Relaxed structures from a DFT study of the coincidence interface of Cu(111) with Al-terminated α-Al2O3(0001)

They can include metastable forms and reference structures, such as a clean host or a free molecule. Learned potentials proposed many of the starting structures, and made any amorphous part.

A slab (Al32Cu53O48), relaxed in r2SCAN with the first 133 atoms held:
133
Lattice="8.8491 2.1896 0 -6.3208 6.5688 0 0 0 29.1444" pbc="T T F"
Cu -0.017 4.32 6.657
Cu -1.291 6.505 6.657
Cu 3.77 2.122 6.648
Cu 2.506 4.318 6.648
Cu 5.04 4.315 6.648
Cu -1.278 2.12 6.667
Cu 1.241 2.126 6.676
Cu 6.301 2.123 6.676
Cu -2.546 4.309 6.657
Cu -3.821 6.501 6.667
Cu 1.244 6.513 6.667
Cu 3.773 6.506 6.676
Cu 2.508 8.694 6.687
Cu -0.021 1.393 8.742
Cu 2.505 1.392 8.689
Cu 5.034 1.388 8.707
Cu -1.265 3.583 8.695
Cu 1.238 3.59 8.707
Cu 3.772 3.585 8.677
Cu 6.304 3.585 8.689
Cu -5.079 5.776 8.742
Cu -2.561 5.758 8.695
Cu -0.029 5.793 8.695
Cu 2.506 5.778 8.689
Cu 5.043 5.777 8.707
Cu 1.245 7.965 8.742
Cu 2.507 2.847 10.725
Cu -2.508 2.858 10.724
Cu 5.044 2.858 10.725
Cu -1.285 5.045 10.726
Cu 3.766 5.05 10.725
Cu 1.22 5.079 10.724
Cu -2.567 7.197 10.724
Cu 1.271 0.688 10.79
Cu -0.005 2.841 10.807
Cu 7.531 2.867 10.79
Cu -3.833 5.038 10.807
Cu 2.514 7.2 10.79
Cu -0.017 7.255 10.807
Cu 3.791 2.047 12.696
Cu 2.43 4.338 12.696
Cu 5.094 4.371 12.696
Cu 2.508 8.694 12.707
Cu -2.521 4.3 12.773
Cu -0.022 4.347 12.773
Cu -1.312 6.488 12.773
Cu -1.266 2.115 12.922
Cu 1.25 2.146 12.94
Cu 6.28 2.12 12.94
Cu -3.831 6.493 12.922
Cu 1.243 6.526 12.922
Cu 3.787 6.489 12.94
Cu 3.772 3.585 14.447
Al 1.193 4.327 15.169
Al 5.704 5.448 15.169
Al -1.902 7.549 15.169
Al 2.508 8.694 15.206
O 0.789 2.774 15.729
O 7.73 3.314 15.734
O 4.561 6.573 15.729
O -4.762 6.862 15.734
O 2.028 7.148 15.734
O -0.356 7.976 15.729
O 3.377 2.203 15.82
O -1.594 3.573 15.753
O 5.167 3.934 15.82
O 2.772 4.618 15.82
O 0.144 5.513 15.753
O -2.405 6.048 15.753
Al 1.868 1.753 16.704
Al 6.31 2.852 16.704
Al -1.285 5.045 16.702
Al 3.137 6.15 16.704
Al -0.649 2.491 16.924
Al -3.814 5.771 16.924
Al 0.609 6.872 16.924
Al 3.772 3.585 17.116
O 0.487 1.428 17.947
O 7.283 1.819 17.947
O 3.546 7.508 17.947
O 2.857 0.73 17.952
O 4.929 2.516 17.992
O 2.267 3.117 17.992
O -0.303 4.009 17.955
O 6.702 4.22 17.952
O -2.673 4.713 17.955
O 4.119 5.122 17.992
O 1.757 5.805 17.952
O -0.878 6.413 17.955
Al 2.508 8.694 18.842
Al 1.23 4.324 18.862
Al 5.683 5.417 18.862
Al -1.918 7.583 18.862
Al 1.87 1.757 19.286
Al 6.305 2.852 19.286
Al -1.285 5.045 19.273
Al 3.14 6.146 19.286
O 3.416 2.059 20.19
O 0.841 2.944 20.191
O 7.845 3.158 20.181
O -1.793 3.561 20.185
O 5.271 4.039 20.19
O 2.629 4.656 20.19
O 0.254 5.346 20.185
O -2.315 6.227 20.185
O 4.682 6.444 20.191
O -4.955 6.84 20.181
O 2.105 7.326 20.181
O -0.528 7.936 20.191
Al -0.653 2.491 21.207
Al 3.772 3.585 21.21
Al -3.812 5.775 21.207
Al 0.611 6.869 21.207
Al 1.243 4.314 21.445
Al 5.667 5.411 21.445
Al -1.916 7.6 21.445
Al 2.508 8.694 21.436
O 0.277 1.4 22.391
O -2.059 2.229 22.393
O 4.702 2.496 22.398
O 2.364 3.324 22.398
O -0.175 3.84 22.397
O -2.883 4.687 22.397
O 4.25 4.934 22.398
O -5.222 5.514 22.391
O 1.541 5.782 22.393
O -0.796 6.608 22.397
O -3.336 7.124 22.393
O 1.091 8.22 22.391
Al 1.875 1.76 22.66
Al 6.301 2.855 22.66
Al -1.285 5.045 22.663
Al 3.14 6.14 22.66

A slab (Al32Cu54O48), relaxed in r2SCAN with the first 134 atoms held:
134
Lattice="8.8491 2.1896 0 -6.3208 6.5688 0 0 0 29.1444" pbc="T T F"
Cu -0.608 4.649 6.43
Cu -1.872 6.824 6.409
Cu 3.18 2.444 6.405
Cu 5.713 2.442 6.42
Cu -1.88 2.451 6.4
Cu 0.643 2.458 6.423
Cu 8.229 2.454 6.438
Cu -3.142 4.633 6.384
Cu 1.913 4.642 6.424
Cu 4.441 4.635 6.389
Cu -4.413 6.827 6.401
Cu 0.653 6.834 6.443
Cu 3.17 6.828 6.422
Cu 1.909 1.719 8.418
Cu -1.868 3.916 8.435
Cu 3.178 3.907 8.447
Cu 5.707 3.899 8.43
Cu -3.14 6.082 8.423
Cu 4.441 6.09 8.421
Cu -0.635 1.738 8.468
Cu 4.454 1.708 8.452
Cu 0.648 3.919 8.488
Cu -5.677 6.099 8.47
Cu -0.602 6.11 8.488
Cu 1.913 6.1 8.482
Cu 0.654 8.288 8.506
Cu 3.169 0.963 10.439
Cu 5.737 5.362 10.431
Cu 0.62 1.029 10.47
Cu 1.915 3.165 10.5
Cu 4.447 3.169 10.479
Cu 6.941 3.174 10.549
Cu -4.399 5.34 10.477
Cu -1.85 5.375 10.5
Cu 3.185 5.38 10.51
Cu -0.615 3.199 10.557
Cu 0.667 5.377 10.577
Cu 1.927 7.545 10.565
Cu -0.613 7.559 10.593
Cu 4.538 4.694 12.445
Cu -4.499 6.869 12.419
Cu 3.175 2.368 12.464
Cu -3.063 4.565 12.481
Cu -1.854 2.432 12.599
Cu 0.655 2.478 12.642
Cu 8.216 2.458 12.554
Cu -0.552 4.649 12.65
Cu 1.992 4.61 12.607
Cu -1.942 6.794 12.607
Cu 5.643 2.429 12.698
Cu 0.662 6.828 12.678
Cu 3.225 6.874 12.671
Cu 3.741 3.649 14.325
Cu -3.708 5.845 14.32
Al 8.821 2.207 15.1
Al -3.065 3.274 15.065
Al 1.22 4.402 15.101
Al -1.795 7.659 15.087
O -1.07 1.205 15.719
O 3.417 2.26 15.745
O 0.833 2.853 15.701
O -1.558 3.661 15.726
O 5.206 3.984 15.741
O -4.164 4.449 15.733
O 0.186 5.591 15.719
O -4.747 6.89 15.722
O 2.103 7.235 15.712
O -0.284 8.044 15.731
O 2.815 4.702 15.756
O -2.365 6.183 15.781
Al 1.92 1.835 16.655
Al 6.36 2.933 16.674
Al -1.223 5.114 16.684
Al 3.19 6.219 16.66
Al -0.596 2.566 16.885
Al 0.67 6.949 16.892
Al 3.823 3.658 17.037
Al -3.759 5.847 17.036
O 2.909 0.817 17.939
O 0.548 1.496 17.911
O 7.332 1.895 17.932
O 2.326 3.192 17.945
O -0.251 4.08 17.93
O 6.753 4.296 17.922
O 4.177 5.197 17.938
O 1.813 5.879 17.919
O -0.828 6.484 17.931
O 3.594 7.574 17.943
O 4.975 2.598 17.952
O -2.61 4.786 17.957
Al 0.024 0.017 18.821
Al -3.117 3.288 18.838
Al 1.288 4.395 18.822
Al -1.853 7.668 18.838
Al 1.925 1.837 19.255
Al 6.36 2.927 19.252
Al -1.226 5.118 19.256
Al 3.189 6.216 19.257
O -0.951 1.044 20.155
O 3.47 2.135 20.162
O 0.895 3.02 20.158
O -1.739 3.633 20.164
O 5.325 4.113 20.159
O -4.115 4.325 20.162
O 2.684 4.727 20.155
O 0.313 5.422 20.157
O -2.261 6.303 20.161
O -4.901 6.917 20.154
O 2.159 7.4 20.158
O -0.475 8.013 20.164
Al -0.598 2.565 21.18
Al 3.826 3.659 21.179
Al -3.759 5.849 21.18
Al 0.666 6.944 21.179
Al 0.034 0.01 21.411
Al 4.458 1.106 21.419
Al -3.127 3.295 21.419
Al 1.298 4.389 21.412
O 0.332 1.475 22.364
O -2.006 2.303 22.369
O 4.756 2.572 22.37
O 2.418 3.399 22.366
O -0.12 3.915 22.367
O -2.829 4.761 22.37
O 4.303 5.008 22.368
O -5.167 5.589 22.365
O 1.596 5.855 22.364
O -0.741 6.682 22.369
O -3.282 7.198 22.369
O 1.144 8.294 22.366
Al 1.929 1.835 22.633
Al 6.355 2.929 22.636
Al -1.23 5.119 22.636
Al 3.194 6.215 22.633

A slab (Al32Cu54O48), relaxed in r2SCAN with the first 134 atoms held:
134
Lattice="8.8491 2.1896 0 -6.3208 6.5688 0 0 0 29.1444" pbc="T T F"
Cu -0.772 4.64 6.423
Cu -2.038 6.815 6.405
Cu -2.044 2.441 6.396
Cu 0.479 2.448 6.421
Cu 3.014 2.434 6.404
Cu 5.547 2.432 6.415
Cu 8.064 2.446 6.437
Cu -3.307 4.625 6.378
Cu 1.748 4.634 6.419
Cu 4.276 4.626 6.384
Cu -4.578 6.818 6.401
Cu 0.487 6.825 6.436
Cu 3.004 6.821 6.417
Cu 1.744 1.709 8.421
Cu -2.031 3.908 8.427
Cu 3.013 3.898 8.442
Cu 5.541 3.888 8.423
Cu -3.306 6.074 8.422
Cu 4.276 6.083 8.411
Cu -0.798 1.729 8.469
Cu 4.287 1.697 8.45
Cu 6.81 1.711 8.5
Cu 0.485 3.911 8.484
Cu -5.842 6.091 8.471
Cu -0.766 6.101 8.48
Cu 1.746 6.094 8.478
Cu 3.002 0.953 10.448
Cu 5.572 5.355 10.416
Cu 0.458 1.017 10.478
Cu 1.75 3.156 10.496
Cu 4.279 3.157 10.473
Cu 6.778 3.165 10.543
Cu -4.564 5.331 10.477
Cu -2.011 5.367 10.493
Cu 3.019 5.375 10.498
Cu -0.779 3.191 10.552
Cu 0.501 5.367 10.575
Cu -0.774 7.55 10.584
Cu 1.761 7.538 10.565
Cu 4.369 4.694 12.421
Cu -4.667 6.848 12.441
Cu 3.001 2.364 12.472
Cu -3.223 4.558 12.468
Cu -2.025 2.426 12.586
Cu 0.488 2.465 12.638
Cu 8.049 2.451 12.558
Cu 1.834 4.6 12.596
Cu -2.091 6.792 12.6
Cu 5.477 2.424 12.685
Cu -0.716 4.636 12.655
Cu 0.497 6.817 12.675
Cu 3.054 6.861 12.671
Cu 3.701 3.613 14.321
Cu -3.75 5.859 14.32
Al 8.783 2.196 15.097
Al -3.107 3.265 15.064
Al 1.18 4.39 15.103
Al -1.832 7.647 15.085
O -1.108 1.193 15.716
O 3.379 2.245 15.749
O 0.794 2.842 15.703
O -1.598 3.651 15.724
O 5.167 3.973 15.737
O -4.204 4.442 15.727
O 2.778 4.689 15.749
O 0.146 5.581 15.717
O -4.789 6.881 15.726
O 2.064 7.224 15.707
O -0.323 8.032 15.731
O -2.405 6.173 15.781
Al 1.88 1.825 16.658
Al 6.32 2.922 16.671
Al -1.263 5.103 16.683
Al 3.152 6.206 16.655
Al -0.636 2.555 16.883
Al 0.631 6.938 16.891
Al 3.784 3.647 17.034
Al -3.799 5.836 17.036
O 2.87 0.806 17.94
O 0.509 1.486 17.911
O 7.294 1.884 17.93
O 2.288 3.182 17.944
O -0.291 4.069 17.928
O 6.714 4.286 17.92
O 4.138 5.186 17.934
O 1.775 5.867 17.915
O -0.867 6.473 17.93
O 3.554 7.562 17.941
O 4.936 2.587 17.951
O -2.649 4.775 17.956
Al 8.834 2.195 18.819
Al 1.249 4.384 18.82
Al 5.693 5.467 18.836
Al -1.892 7.658 18.836
Al 1.886 1.826 19.255
Al 6.321 2.916 19.25
Al -1.265 5.107 19.255
Al 3.149 6.205 19.254
O -0.99 1.033 20.154
O 3.431 2.125 20.161
O 0.856 3.009 20.157
O -1.778 3.623 20.162
O 5.286 4.102 20.157
O 2.645 4.716 20.152
O 0.274 5.411 20.155
O -2.3 6.292 20.16
O 4.695 6.503 20.16
O -4.94 6.906 20.153
O 2.12 7.389 20.156
O -0.514 8.003 20.162
Al -0.637 2.554 21.178
Al 3.787 3.648 21.177
Al -3.798 5.838 21.178
Al 0.627 6.934 21.178
Al 4.419 1.095 21.418
Al 8.844 2.189 21.409
Al 1.259 4.378 21.41
Al 5.683 5.474 21.417
O 0.293 1.465 22.362
O -2.045 2.292 22.367
O 4.717 2.561 22.369
O 2.379 3.388 22.364
O -0.159 3.904 22.365
O -2.868 4.75 22.368
O 4.264 4.998 22.366
O -5.206 5.578 22.363
O 1.557 5.844 22.362
O -0.78 6.672 22.368
O -3.321 7.187 22.367
O 1.106 8.283 22.364
Al 1.89 1.825 22.631
Al 6.316 2.918 22.633
Al -1.269 5.108 22.634
Al 3.155 6.204 22.63

A slab (Al32Cu54O48), relaxed in r2SCAN with the first 134 atoms held:
134
Lattice="8.8491 2.1896 0 -6.3208 6.5688 0 0 0 29.1444" pbc="T T F"
Cu -0.404 4.679 6.431
Cu -1.666 6.854 6.405
Cu -1.675 2.481 6.399
Cu 0.848 2.487 6.417
Cu 3.387 2.475 6.397
Cu 5.921 2.474 6.417
Cu 8.435 2.484 6.431
Cu -2.936 4.661 6.386
Cu 2.119 4.671 6.422
Cu 4.647 4.664 6.389
Cu -4.207 6.857 6.394
Cu 0.859 6.863 6.441
Cu 3.377 6.856 6.419
Cu 4.662 1.741 8.443
Cu 2.114 1.75 8.409
Cu -1.665 3.944 8.441
Cu 3.384 3.935 8.446
Cu 5.914 3.931 8.432
Cu -2.934 6.112 8.417
Cu 4.648 6.117 8.426
Cu -0.43 1.767 8.462
Cu 0.852 3.947 8.487
Cu -5.471 6.128 8.46
Cu -0.399 6.14 8.488
Cu 2.12 6.127 8.477
Cu 0.86 8.318 8.502
Cu 3.379 0.997 10.42
Cu -2.91 3.199 10.449
Cu 0.825 1.06 10.458
Cu 2.121 3.194 10.497
Cu 4.658 3.203 10.478
Cu 7.149 3.203 10.548
Cu -4.195 5.37 10.469
Cu -1.651 5.4 10.503
Cu 3.39 5.404 10.517
Cu -0.411 3.224 10.557
Cu 0.871 5.408 10.568
Cu -0.411 7.589 10.59
Cu 2.132 7.571 10.553
Cu 3.398 2.395 12.449
Cu -4.276 6.913 12.39
Cu 8.43 2.484 12.542
Cu -2.872 4.596 12.497
Cu 4.736 4.711 12.476
Cu -1.647 2.458 12.61
Cu 0.862 2.511 12.643
Cu 2.173 4.644 12.606
Cu -0.355 4.682 12.635
Cu -1.747 6.818 12.601
Cu 5.861 2.454 12.701
Cu 0.865 6.86 12.67
Cu 3.427 6.905 12.656
Cu 3.782 3.699 14.326
Cu -3.695 5.823 14.318
Al -0.004 0.03 15.101
Al -3.036 3.284 15.063
Al 1.249 4.415 15.095
Al -1.771 7.675 15.086
O -1.045 1.219 15.719
O 3.442 2.279 15.735
O 0.861 2.867 15.696
O -1.53 3.673 15.725
O 5.234 3.999 15.748
O -4.136 4.456 15.74
O 0.214 5.603 15.716
O -4.72 6.901 15.717
O 2.128 7.248 15.714
O -0.259 8.058 15.728
O 2.84 4.718 15.76
O -2.34 6.196 15.772
Al 1.948 1.847 16.648
Al 6.387 2.945 16.676
Al -1.197 5.127 16.679
Al 3.215 6.233 16.664
Al -0.569 2.58 16.884
Al 0.695 6.961 16.89
Al 3.849 3.671 17.037
Al -3.732 5.861 17.034
O 2.937 0.831 17.934
O 0.575 1.508 17.908
O 7.358 1.907 17.931
O 2.352 3.205 17.942
O -0.225 4.094 17.928
O 6.78 4.309 17.923
O 4.201 5.21 17.94
O 1.838 5.893 17.919
O -0.802 6.498 17.926
O 3.621 7.588 17.943
O 5.001 2.61 17.951
O -2.583 4.799 17.955
Al 0.05 0.03 18.819
Al 4.494 1.112 18.836
Al -3.091 3.302 18.837
Al 1.315 4.408 18.82
Al 1.951 1.85 19.251
Al 6.386 2.941 19.252
Al -1.199 5.13 19.253
Al 3.215 6.229 19.257
O 1.446 0.361 20.151
O -0.925 1.057 20.153
O 5.871 1.457 20.162
O 3.496 2.148 20.159
O 0.921 3.033 20.156
O -1.713 3.647 20.162
O 5.351 4.126 20.159
O -4.089 4.338 20.162
O 2.71 4.739 20.154
O 0.339 5.435 20.155
O -2.235 6.316 20.158
O 2.185 7.413 20.157
Al -0.572 2.578 21.178
Al 3.852 3.672 21.178
Al -3.733 5.862 21.178
Al 0.692 6.957 21.178
Al 0.06 0.023 21.409
Al 4.484 1.119 21.417
Al -3.101 3.308 21.418
Al 1.324 4.402 21.41
O 0.358 1.489 22.362
O -1.98 2.316 22.367
O 4.782 2.584 22.369
O 2.444 3.412 22.364
O -0.094 3.928 22.365
O -2.803 4.774 22.369
O 4.329 5.021 22.367
O -5.141 5.602 22.364
O 1.622 5.868 22.363
O -0.716 6.696 22.367
O -3.256 7.211 22.366
O 1.17 8.308 22.364
Al 1.955 1.848 22.632
Al 6.381 2.942 22.635
Al -1.204 5.132 22.635
Al 3.22 6.228 22.632

A slab (Al32Cu55O48), relaxed in r2SCAN with the first 135 atoms held:
135
Lattice="8.8491 2.1896 0 -6.3208 6.5688 0 0 0 29.1444" pbc="T T F"
Cu -1.878 4.746 6.308
Cu -3.148 6.945 6.267
Cu 0.643 0.384 6.309
Cu -0.623 2.566 6.336
Cu 1.892 2.563 6.308
Cu 4.431 2.564 6.267
Cu 6.966 2.579 6.308
Cu -4.408 4.753 6.284
Cu 0.634 4.754 6.309
Cu 3.163 4.751 6.284
Cu 5.703 4.751 6.309
Cu -0.625 6.949 6.267
Cu 1.904 6.954 6.284
Cu 3.161 1.831 8.306
Cu 5.697 1.847 8.306
Cu -3.139 4.019 8.347
Cu 1.893 4.02 8.347
Cu 4.432 4.009 8.323
Cu -4.399 6.223 8.323
Cu -1.878 6.211 8.306
Cu 0.627 6.226 8.323
Cu 3.169 6.216 8.285
Cu 1.906 8.42 8.347
Cu 0.633 1.838 8.389
Cu -0.621 4.019 8.389
Cu 6.967 4.032 8.389
Cu 4.434 1.107 10.314
Cu 1.888 5.506 10.333
Cu 4.425 5.461 10.333
Cu 3.195 7.68 10.333
Cu 1.897 1.129 10.415
Cu 3.16 3.272 10.367
Cu 5.721 3.293 10.415
Cu -3.126 5.49 10.367
Cu -0.638 5.467 10.415
Cu 0.625 7.695 10.367
Cu -0.618 1.102 10.486
Cu -1.894 3.294 10.486
Cu 0.643 3.304 10.486
Cu -4.409 4.687 12.33
Cu 3.106 4.785 12.33
Cu 1.962 6.986 12.33
Cu 4.468 2.509 12.378
Cu -0.69 6.944 12.378
Cu -3.119 7.005 12.378
Cu 0.707 0.355 12.536
Cu 5.646 4.709 12.536
Cu 0.627 4.824 12.536
Cu 7.02 2.515 12.589
Cu -0.623 2.566 12.565
Cu 1.921 2.642 12.589
Cu -1.961 4.731 12.589
Cu 3.835 3.709 14.262
Cu -3.842 5.856 14.262
Cu 0.666 6.893 14.262
Al -0.019 0.086 15.035
Al 4.434 1.107 14.992
Al -3.073 3.284 15.035
Al 1.223 4.33 15.035
O -1.102 1.195 15.725
O 3.387 2.279 15.727
O 0.804 2.838 15.725
O -1.571 3.667 15.725
O -4.194 4.454 15.709
O 2.797 4.715 15.709
O -2.379 6.183 15.727
O 2.056 7.289 15.709
O -0.349 7.995 15.727
O 5.2 3.995 15.753
O 0.231 5.567 15.753
O -4.772 6.895 15.753
Al 3.169 6.216 16.631
Al 1.907 1.838 16.664
Al 6.33 2.929 16.664
Al -1.257 5.122 16.664
Al -0.623 2.566 16.887
Al 3.8 3.662 17.003
Al -3.783 5.849 17.003
Al 0.642 6.947 17.003
O 2.888 0.813 17.935
O 0.525 1.503 17.925
O 7.305 1.899 17.941
O 4.952 2.592 17.935
O 2.311 3.197 17.941
O -0.276 4.092 17.925
O 6.731 4.294 17.925
O -2.637 4.792 17.941
O 4.149 5.197 17.923
O 1.798 5.877 17.923
O -0.86 6.483 17.935
O 3.562 7.573 17.923
Al 0.009 0.02 18.821
Al 4.434 1.107 18.836
Al -3.145 3.292 18.821
Al 1.266 4.387 18.821
Al 3.169 6.216 19.246
Al 1.899 1.838 19.251
Al 6.334 2.936 19.251
Al -1.253 5.115 19.251
O 1.396 0.348 20.152
O -0.976 1.044 20.156
O 5.82 1.448 20.158
O 3.445 2.137 20.158
O 0.872 3.022 20.156
O -1.765 3.633 20.156
O 5.295 4.116 20.152
O -4.138 4.328 20.151
O 2.66 4.729 20.151
O 0.288 5.424 20.152
O -2.285 6.304 20.158
O 2.137 7.4 20.151
Al -0.623 2.566 21.176
Al 3.801 3.661 21.175
Al -3.783 5.85 21.175
Al 0.642 6.946 21.175
Al 0.009 0.011 21.408
Al 4.434 1.107 21.416
Al -3.152 3.297 21.408
Al 1.274 4.392 21.408
O 0.307 1.477 22.361
O -2.032 2.305 22.361
O 4.731 2.574 22.365
O 2.393 3.401 22.362
O -0.145 3.917 22.361
O -2.854 4.762 22.362
O 4.279 5.011 22.36
O -5.191 5.59 22.36
O 1.571 5.857 22.36
O -0.766 6.684 22.365
O -3.307 7.2 22.365
O 1.12 8.295 22.362
Al 1.905 1.837 22.629
Al 6.331 2.931 22.629
Al -1.256 5.12 22.629
Al 3.169 6.216 22.627

A slab (Al32Cu57O48), relaxed in r2SCAN with the first 137 atoms held:
137
Lattice="8.8491 2.1896 0 -6.3208 6.5688 0 0 0 29.1444" pbc="T T F"
Cu -2.48 3.117 6.091
Cu -3.751 5.304 6.114
Cu 1.314 0.925 6.104
Cu 0.049 3.115 6.091
Cu 2.572 3.121 6.082
Cu 5.102 3.115 6.073
Cu 7.636 3.117 6.089
Cu -1.224 5.3 6.095
Cu 1.303 5.309 6.094
Cu 3.838 5.313 6.09
Cu -2.486 7.492 6.094
Cu 0.043 7.492 6.081
Cu 2.571 7.494 6.109
Cu 0.051 0.199 8.137
Cu -1.211 2.39 8.138
Cu 1.325 2.388 8.127
Cu 3.826 2.387 8.113
Cu 6.37 2.383 8.102
Cu -2.487 4.574 8.146
Cu 0.033 4.569 8.135
Cu 2.567 4.597 8.121
Cu 5.105 4.568 8.111
Cu -1.218 6.755 8.118
Cu -3.746 6.767 8.169
Cu 1.305 6.761 8.152
Cu 3.83 6.765 8.155
Cu 5.083 1.65 10.12
Cu 3.804 3.861 10.129
Cu 2.58 1.648 10.246
Cu 0.084 1.661 10.174
Cu -1.258 3.849 10.225
Cu 6.383 3.834 10.168
Cu 1.315 3.864 10.153
Cu -5.025 6.036 10.221
Cu 0.04 6.006 10.199
Cu 5.099 5.983 10.173
Cu -2.452 6.05 10.207
Cu 1.32 8.231 10.173
Cu 2.572 6.06 10.259
Cu 5.003 3.116 12.082
Cu -3.703 5.196 12.109
Cu -0.018 7.522 12.118
Cu 2.522 3.132 12.236
Cu 7.728 3.143 12.199
Cu 0.09 3.171 12.154
Cu 1.318 5.279 12.332
Cu 3.845 5.303 12.307
Cu 1.32 0.902 12.372
Cu -2.5 3.054 12.422
Cu -1.214 5.304 12.364
Cu -2.495 7.489 12.435
Cu 2.588 7.523 12.412
Cu 6.279 2.621 13.958
Cu 3.84 3.675 14.146
Cu -3.853 6.174 14.143
Cu 0.92 6.815 14.117
Cu -0.817 2.472 14.155
Al -0.002 0.034 14.967
Al 4.386 1.122 14.998
Al -3.19 3.366 14.969
Al 1.244 4.4 14.954
O 1.516 0.382 15.747
O 5.938 1.504 15.723
O 3.355 2.316 15.734
O 0.739 2.903 15.68
O -1.644 3.65 15.731
O 5.206 4.035 15.738
O -4.249 4.527 15.691
O 2.79 4.741 15.702
O 0.198 5.597 15.707
O -2.403 6.202 15.738
O -1.079 1.181 15.759
O 2.025 7.312 15.751
Al 1.871 1.884 16.645
Al -1.275 5.151 16.637
Al 3.154 6.239 16.634
Al 6.295 2.974 16.722
Al -0.65 2.608 16.968
Al 3.765 3.694 16.967
Al -3.81 5.88 16.971
Al 0.622 6.973 16.968
O 2.853 0.847 17.929
O 0.496 1.54 17.925
O 7.273 1.931 17.945
O 4.918 2.639 17.945
O 2.27 3.233 17.921
O -0.3 4.132 17.92
O 6.71 4.326 17.948
O -2.657 4.818 17.927
O 4.125 5.221 17.918
O 1.77 5.909 17.922
O -0.881 6.52 17.916
O 3.542 7.606 17.927
Al -0.015 0.045 18.819
Al 4.403 1.137 18.82
Al -3.18 3.333 18.823
Al 1.246 4.426 18.819
Al 1.878 1.87 19.243
Al -1.283 5.153 19.24
Al 3.141 6.25 19.239
Al 6.303 2.964 19.274
O 1.368 0.384 20.149
O 0.845 3.055 20.149
O -4.166 4.36 20.149
O 2.634 4.763 20.148
O 0.259 5.457 20.146
O -2.314 6.338 20.147
O -1.002 1.077 20.158
O 5.791 1.475 20.157
O 3.418 2.172 20.152
O -1.791 3.669 20.153
O 5.268 4.151 20.158
O 2.11 7.433 20.151
Al -0.65 2.601 21.174
Al 3.772 3.695 21.174
Al -3.811 5.884 21.168
Al 0.614 6.978 21.173
Al -0.018 0.045 21.408
Al 4.406 1.14 21.408
Al -3.179 3.33 21.409
Al 1.246 4.424 21.403
O 0.28 1.511 22.361
O -2.058 2.338 22.361
O 4.704 2.606 22.361
O 2.365 3.434 22.358
O -0.172 3.95 22.357
O -2.882 4.796 22.358
O 4.251 5.044 22.361
O -5.218 5.623 22.358
O 1.543 5.889 22.356
O -0.794 6.717 22.36
O -3.334 7.233 22.357
O 1.091 8.329 22.36
Al 1.878 1.87 22.624
Al 6.302 2.964 22.634
Al -1.283 5.153 22.624
Al 3.141 6.25 22.623
